Relaxed structures from a DFT study of B2H6 adsorbed on hydroxylated monoclinic HfO2(-111), with 2.3 terminal OH, 2.3 bridging OH and 2.3 H2O per nm²

They can include metastable forms and reference structures, such as a clean host or a free molecule. Learned potentials proposed many of the starting structures, and made any amorphous part.

A slab (B2H30Hf36O84), relaxed in r2SCAN+rVV10 with the first 54 atoms held:
152
Lattice="11.8704 0 0 -4.9449 11.0328 0 0 0 32" pbc="T T F"
H 5.781 0.335 5.001
H 0.175 4.016 5.002
H 6.436 7.677 5
H 2.74 1.61 5.149
H 3.403 8.965 5.148
O 3.085 2.509 5.249
H 2.27 3.106 5.204
H 9.008 5.277 5.155
O -2.521 6.178 5.25
H 8.532 6.772 5.204
O 3.746 9.864 5.249
H 2.93 10.46 5.204
O 6.57 0.337 5.549
O 7.226 7.679 5.548
O 0.965 4.016 5.55
H 7.351 2.435 5.778
H 1.745 6.111 5.779
H -3.86 9.795 5.774
O 7.866 3.129 6.224
O 2.26 6.805 6.224
O -3.345 10.486 6.223
O 10.631 0.476 6.784
O 5.026 4.154 6.785
O -0.58 7.831 6.784
O 4.208 0.469 6.934
O -1.397 4.146 6.936
O 4.867 7.824 6.936
Hf 9.511 2.274 7.338
Hf 3.906 5.952 7.338
Hf -1.699 9.63 7.337
Hf 3.778 2.548 7.42
Hf -1.828 6.225 7.42
Hf 4.438 9.903 7.42
O 8.237 0.675 7.487
O 2.632 4.353 7.487
O -2.974 8.031 7.483
Hf 6.253 0.118 7.598
O 1.75 1.951 7.561
Hf 0.649 3.796 7.598
O 8.016 5.628 7.565
Hf 6.913 7.473 7.598
O 2.41 9.307 7.561
Hf 0.501 0.396 7.899
Hf 6.766 4.074 7.9
Hf 1.161 7.751 7.899
O 5.815 2.093 8.199
O 0.21 5.771 8.199
O 6.476 9.449 8.198
O -0.583 2.231 8.48
O 5.682 5.909 8.48
O 0.077 9.586 8.479
O 8.479 3.11 8.806
O 2.873 6.789 8.806
O -2.731 10.466 8.805
O 3.739 2.85 9.461
O -1.866 6.525 9.458
O 4.399 10.204 9.459
O 6.619 0.163 9.84
O 1.014 3.839 9.84
O 7.279 7.516 9.838
O 0.205 0.295 10.023
O 6.471 3.97 10.022
O 0.864 7.646 10.021
Hf 5.461 1.996 10.361
Hf -0.141 5.67 10.359
Hf 6.122 9.349 10.358
O 4.205 0.415 10.601
Hf -0.266 2.296 10.629
O -1.399 4.091 10.602
Hf 6 5.969 10.617
O 4.866 7.768 10.605
Hf 0.396 9.647 10.616
O 9.648 1.684 10.821
Hf 8.513 3.485 10.812
O 4.042 5.36 10.813
Hf 2.903 7.16 10.811
O -1.563 9.039 10.815
Hf -2.701 10.843 10.807
Hf 8.393 0.1 11.038
Hf 2.787 3.78 11.043
Hf -2.816 7.457 11.034
O 1.769 1.809 11.397
O 8.036 5.481 11.395
O 2.433 9.156 11.392
O 7.236 1.942 11.576
O 1.626 5.613 11.575
O -3.978 9.295 11.568
O 4.514 2.927 11.944
O -1.093 6.595 11.939
O 5.172 10.278 11.937
O -0.247 2.659 12.648
O 6.017 6.316 12.632
O 0.417 10.006 12.625
O 3.233 7.217 12.944
O -2.373 10.901 12.935
O 8.845 3.554 12.958
O 2.435 3.681 13.197
O -3.172 7.359 13.178
O 3.084 11.023 13.182
Hf 1.483 1.7 13.523
Hf 7.746 5.383 13.519
Hf 2.145 9.056 13.519
Hf 7.602 1.963 13.797
Hf 1.993 5.647 13.814
O 0.893 7.499 13.827
Hf -3.615 9.323 13.793
O 0.24 0.135 13.854
O 5.614 1.414 13.904
O 6.51 3.819 13.874
O 6.271 8.762 13.9
Hf 4.476 3.226 13.979
O 0.006 5.091 13.951
Hf -1.13 6.916 13.966
Hf 5.13 10.575 13.968
Hf -1.272 3.501 14.139
Hf 4.995 7.176 14.101
Hf -0.61 10.861 14.09
O 9.643 1.594 14.443
O 4.042 5.295 14.486
O -1.573 8.984 14.469
O 3.226 1.624 14.633
O -2.386 5.337 14.638
O 3.883 8.977 14.637
O 0.404 2.615 15.2
O 6.667 6.346 15.203
O 1.04 10 15.195
H 7.171 7.078 15.605
H 1.558 10.698 15.635
H 0.908 3.287 15.686
O 7.275 1.683 15.841
O -3.941 9.034 15.841
O 1.694 5.505 15.868
O -0.429 7.022 16.145
H 11.152 0.464 16.23
H 5.968 2.614 16.199
O 5.159 3.216 16.162
H 0.388 6.432 16.202
H -0.087 7.927 16.193
H 6.626 9.991 16.196
O 5.831 10.608 16.152
H 5.51 4.108 16.297
H 8.06 1.689 16.395
H 9.702 3.237 16.394
H 2.49 5.509 16.407
H -3.146 9.033 16.382
H 8.941 5.072 16.926
B 9.863 4.168 17.138
H -0.943 4.677 17.25
H 7.467 4.05 17.917
B 8.486 4.64 18.083
H 9.45 3.776 18.329
H 8.583 5.525 18.869

A slab (B2H30Hf36O84), relaxed in r2SCAN+rVV10 with the first 54 atoms held:
152
Lattice="11.8704 0 0 -4.9449 11.0328 0 0 0 32" pbc="T T F"
H 5.781 0.335 5.001
H 0.175 4.016 5.002
H 6.436 7.677 5
H 2.74 1.61 5.149
H 3.403 8.965 5.148
O 3.085 2.509 5.249
H 2.27 3.106 5.204
H 9.008 5.277 5.155
O -2.521 6.178 5.25
H 8.532 6.772 5.204
O 3.746 9.864 5.249
H 2.93 10.46 5.204
O 6.57 0.337 5.549
O 7.226 7.679 5.548
O 0.965 4.016 5.55
H 7.351 2.435 5.778
H 1.745 6.111 5.779
H -3.86 9.795 5.774
O 7.866 3.129 6.224
O 2.26 6.805 6.224
O -3.345 10.486 6.223
O 10.631 0.476 6.784
O 5.026 4.154 6.785
O -0.58 7.831 6.784
O 4.208 0.469 6.934
O -1.397 4.146 6.936
O 4.867 7.824 6.936
Hf 9.511 2.274 7.338
Hf 3.906 5.952 7.338
Hf -1.699 9.63 7.337
Hf 3.778 2.548 7.42
Hf -1.828 6.225 7.42
Hf 4.438 9.903 7.42
O 8.237 0.675 7.487
O 2.632 4.353 7.487
O -2.974 8.031 7.483
Hf 6.253 0.118 7.598
O 1.75 1.951 7.561
Hf 0.649 3.796 7.598
O 8.016 5.628 7.565
Hf 6.913 7.473 7.598
O 2.41 9.307 7.561
Hf 0.501 0.396 7.899
Hf 6.766 4.074 7.9
Hf 1.161 7.751 7.899
O 5.815 2.093 8.199
O 0.21 5.771 8.199
O 6.476 9.449 8.198
O -0.583 2.231 8.48
O 5.682 5.909 8.48
O 0.077 9.586 8.479
O 8.479 3.11 8.806
O 2.873 6.789 8.806
O -2.731 10.466 8.805
O 3.739 2.849 9.461
O -1.866 6.525 9.459
O 4.399 10.204 9.458
O 6.619 0.163 9.839
O 1.014 3.839 9.84
O 7.279 7.515 9.838
O 0.205 0.295 10.023
O 6.471 3.97 10.022
O 0.864 7.646 10.021
Hf 5.461 1.996 10.361
Hf -0.141 5.67 10.358
Hf 6.122 9.349 10.359
O 4.205 0.415 10.602
Hf -0.266 2.295 10.629
O -1.399 4.091 10.602
Hf 6 5.969 10.617
O 4.866 7.768 10.604
Hf 0.396 9.647 10.616
O 9.648 1.684 10.821
Hf 8.513 3.486 10.812
O 4.041 5.361 10.814
Hf 2.904 7.161 10.81
O -1.563 9.038 10.815
Hf -2.702 10.842 10.808
Hf 8.393 0.1 11.037
Hf 2.787 3.78 11.042
Hf -2.818 7.457 11.036
O 1.77 1.808 11.397
O 8.036 5.481 11.396
O 2.432 9.158 11.392
O 7.236 1.941 11.574
O 1.626 5.613 11.575
O -3.978 9.294 11.568
O 4.514 2.928 11.942
O -1.092 6.594 11.939
O 5.172 10.276 11.937
O -0.246 2.659 12.646
O 6.019 6.319 12.631
O 0.416 10.003 12.626
O 3.233 7.218 12.943
O -2.373 10.899 12.938
O 8.844 3.554 12.956
O 2.434 3.68 13.195
O -3.172 7.36 13.18
O 3.086 11.024 13.181
Hf 1.483 1.7 13.522
Hf 7.745 5.382 13.523
Hf 2.144 9.057 13.52
O 0.238 0.136 13.849
Hf 7.601 1.962 13.796
Hf 1.995 5.647 13.808
O 0.894 7.499 13.831
Hf -3.614 9.323 13.798
O 5.611 1.414 13.899
O 6.509 3.817 13.87
O 6.272 8.765 13.906
Hf 4.475 3.225 13.977
O 0.008 5.091 13.952
Hf -1.128 6.915 13.963
Hf 5.13 10.578 13.969
Hf -1.274 3.502 14.136
Hf 4.995 7.179 14.099
Hf -0.608 10.86 14.093
O 9.641 1.601 14.45
O 4.039 5.295 14.481
O -1.57 8.98 14.476
O 3.226 1.624 14.635
O -2.385 5.335 14.636
O 3.883 8.979 14.636
O 0.406 2.617 15.199
O 6.655 6.336 15.2
O 1.045 10.006 15.194
H 7.168 7.044 15.63
H 1.563 10.709 15.627
H 0.913 3.285 15.687
O 7.271 1.662 15.836
O -3.937 9.064 15.847
O 1.692 5.511 15.866
O -0.421 6.979 16.149
H 11.137 0.475 16.235
H 5.974 2.615 16.194
O 5.172 3.227 16.159
H 0.421 6.407 16.186
H -0.113 7.893 16.236
H 6.629 10.005 16.196
O 5.827 10.615 16.151
H 5.536 4.117 16.269
H 8.065 1.682 16.378
H 2.481 5.521 16.415
H -3.144 9.07 16.39
H 10.022 3.322 16.483
H 8.281 4.269 17.085
H -1.827 5.306 17.064
B 9.46 4.147 17.156
H -0.261 4.793 18.294
B -1.427 5.016 18.29
H 9.783 3.878 18.403
H -1.929 5.803 19.026

A slab (B2H30Hf36O84), relaxed in r2SCAN+rVV10 with the first 54 atoms held:
152
Lattice="11.8704 0 0 -4.9449 11.0328 0 0 0 32" pbc="T T F"
H 5.781 0.335 5.001
H 0.175 4.016 5.002
H 6.436 7.677 5
H 2.74 1.61 5.149
H 3.403 8.965 5.148
O 3.085 2.509 5.249
H 2.27 3.106 5.204
H 9.008 5.277 5.155
O -2.521 6.178 5.25
H 8.532 6.772 5.204
O 3.746 9.864 5.249
H 2.93 10.46 5.204
O 6.57 0.337 5.549
O 7.226 7.679 5.548
O 0.965 4.016 5.55
H 7.351 2.435 5.778
H 1.745 6.111 5.779
H -3.86 9.795 5.774
O 7.866 3.129 6.224
O 2.26 6.805 6.224
O -3.345 10.486 6.223
O 10.631 0.476 6.784
O 5.026 4.154 6.785
O -0.58 7.831 6.784
O 4.208 0.469 6.934
O -1.397 4.146 6.936
O 4.867 7.824 6.936
Hf 9.511 2.274 7.338
Hf 3.906 5.952 7.338
Hf -1.699 9.63 7.337
Hf 3.778 2.548 7.42
Hf -1.828 6.225 7.42
Hf 4.438 9.903 7.42
O 8.237 0.675 7.487
O 2.632 4.353 7.487
O -2.974 8.031 7.483
Hf 6.253 0.118 7.598
O 1.75 1.951 7.561
Hf 0.649 3.796 7.598
O 8.016 5.628 7.565
Hf 6.913 7.473 7.598
O 2.41 9.307 7.561
Hf 0.501 0.396 7.899
Hf 6.766 4.074 7.9
Hf 1.161 7.751 7.899
O 5.815 2.093 8.199
O 0.21 5.771 8.199
O 6.476 9.449 8.198
O -0.583 2.231 8.48
O 5.682 5.909 8.48
O 0.077 9.586 8.479
O 8.479 3.11 8.806
O 2.873 6.789 8.806
O -2.731 10.466 8.805
O 3.739 2.85 9.461
O -1.866 6.525 9.458
O 4.399 10.203 9.458
O 6.619 0.163 9.84
O 1.014 3.839 9.84
O 7.279 7.515 9.838
O 0.205 0.295 10.023
O 6.47 3.97 10.022
O 0.864 7.646 10.021
Hf 5.461 1.996 10.361
Hf -0.141 5.67 10.359
Hf 6.122 9.349 10.358
O 4.205 0.415 10.601
Hf -0.266 2.296 10.629
O -1.399 4.091 10.602
Hf 6 5.969 10.617
O 4.866 7.768 10.605
Hf 0.396 9.647 10.616
O 9.648 1.683 10.821
Hf 8.513 3.485 10.812
O 4.041 5.36 10.813
Hf 2.903 7.16 10.811
O -1.563 9.039 10.815
Hf -2.701 10.843 10.807
Hf 8.393 0.1 11.037
Hf 2.787 3.78 11.043
Hf -2.816 7.457 11.034
O 1.769 1.809 11.397
O 8.036 5.481 11.395
O 2.433 9.156 11.392
O 7.236 1.942 11.576
O 1.626 5.613 11.575
O -3.978 9.294 11.568
O 4.514 2.927 11.944
O -1.093 6.595 11.939
O 5.172 10.278 11.937
O -0.247 2.658 12.648
O 6.017 6.315 12.632
O 0.417 10.005 12.625
O 3.233 7.216 12.944
O -2.374 10.901 12.935
O 8.845 3.554 12.958
O 2.434 3.68 13.197
O -3.173 7.359 13.178
O 3.084 11.022 13.181
Hf 1.483 1.7 13.523
Hf 7.745 5.383 13.519
Hf 2.144 9.056 13.519
Hf 7.601 1.962 13.797
Hf 1.993 5.646 13.814
O 0.893 7.498 13.828
Hf -3.615 9.323 13.793
O 0.239 0.134 13.855
O 5.613 1.414 13.903
O 6.51 3.818 13.875
O 6.271 8.762 13.899
Hf 4.476 3.225 13.979
O 0.006 5.091 13.95
Hf -1.13 6.916 13.966
Hf 5.13 10.575 13.968
Hf -1.272 3.501 14.139
Hf 4.995 7.176 14.101
Hf -0.61 10.861 14.09
O 9.642 1.594 14.443
O 4.042 5.295 14.486
O -1.574 8.984 14.47
O 3.225 1.624 14.633
O -2.386 5.336 14.638
O 3.883 8.977 14.637
O 0.404 2.615 15.2
O 6.667 6.346 15.203
O 1.04 10 15.195
H 7.172 7.078 15.604
H 1.558 10.699 15.634
H 0.908 3.287 15.686
O 7.274 1.681 15.841
O -3.941 9.034 15.841
O 1.693 5.503 15.868
O -0.429 7.02 16.145
H 11.152 0.464 16.23
H 5.967 2.611 16.198
O 5.158 3.214 16.162
H 0.388 6.429 16.201
H -0.087 7.925 16.194
H 6.625 9.99 16.196
O 5.831 10.607 16.152
H 5.51 4.105 16.299
H 8.059 1.685 16.395
H 9.705 3.236 16.392
H 2.489 5.506 16.407
H -3.147 9.033 16.382
H 8.942 5.07 16.93
B 9.865 4.165 17.137
H -0.942 4.676 17.25
H 7.47 4.042 17.919
B 8.489 4.633 18.085
H 9.454 3.771 18.329
H 8.585 5.516 18.874
